Relaxed point defects in AlLiSi (F-43m)

Each is one defect in a periodic cell, named by the atoms that it adds and removes. Nearby atoms may have rearranged, and its site needn't be the most stable one. Unless it was free, the lattice is the bulk crystal's, which may come from another functional.

One interstitial H atom (Al4HLi4Si4, net moment 0.6 μB), relaxed in r2SCAN with the lattice free:
13
Lattice="0.0873 0.0873 -6.0029 6.0029 0.0873 -0.0872 -0.0872 -6.0029 0.0872" pbc="T T T"
Al 6.032 0.141 -6.066
Al 3.002 -2.919 -5.978
Li 5.886 -2.978 -5.92
Si 4.551 -1.36 -4.584
Si 1.501 -4.401 -4.497
Al 3.196 -5.668 -3.23
Al 5.945 -2.919 -3.036
Li 2.942 -2.699 -2.975
Li 0.249 -0.007 -2.975
H 2.234 -0.714 -2.268
Si 4.463 -4.401 -1.534
Si 1.252 -1.696 -1.286
Li 2.942 -0.007 -0.283
